Relaxed structures from a DFT study of the gas-phase reaction MoOF4 + Si(OOH)(OSiH3)3 → Mo(OOSi(OSiH3)3)(OH)F4; second reactant: a molecular model of a hydroperoxide, surface modeled: silica

They can include metastable forms and fragments. Learned potentials proposed many of the starting structures.

A free molecule (4 F, 10 H, 1 Mo, 6 O and 4 Si atoms, singlet), relaxed in ωB97X-D3(BJ):
25
pbc="F F F"
Mo -2.723 -0.696 1.346
F -1.894 0.464 2.52
F -1.757 -2.019 2.179
F -3.698 -2.054 0.591
F -4.225 -0.347 2.342
O -3.125 0.543 0.104
H -2.481 0.71 -0.632
O -1.165 -0.863 0.21
O -0.978 -0.037 -0.916
Si 0.572 0.628 -0.675
O 0.794 1.511 -1.995
Si 1.529 1.345 -3.466
H 2.969 1.669 -3.334
H 0.874 2.289 -4.4
H 1.366 -0.049 -3.946
O 0.511 1.537 0.642
Si 1.083 1.497 2.196
H 0.279 2.44 3.002
H 0.991 0.118 2.727
H 2.504 1.926 2.18
O 1.635 -0.571 -0.554
Si 1.704 -2.169 -0.117
H 0.743 -2.947 -0.932
H 3.088 -2.619 -0.395
H 1.401 -2.307 1.325
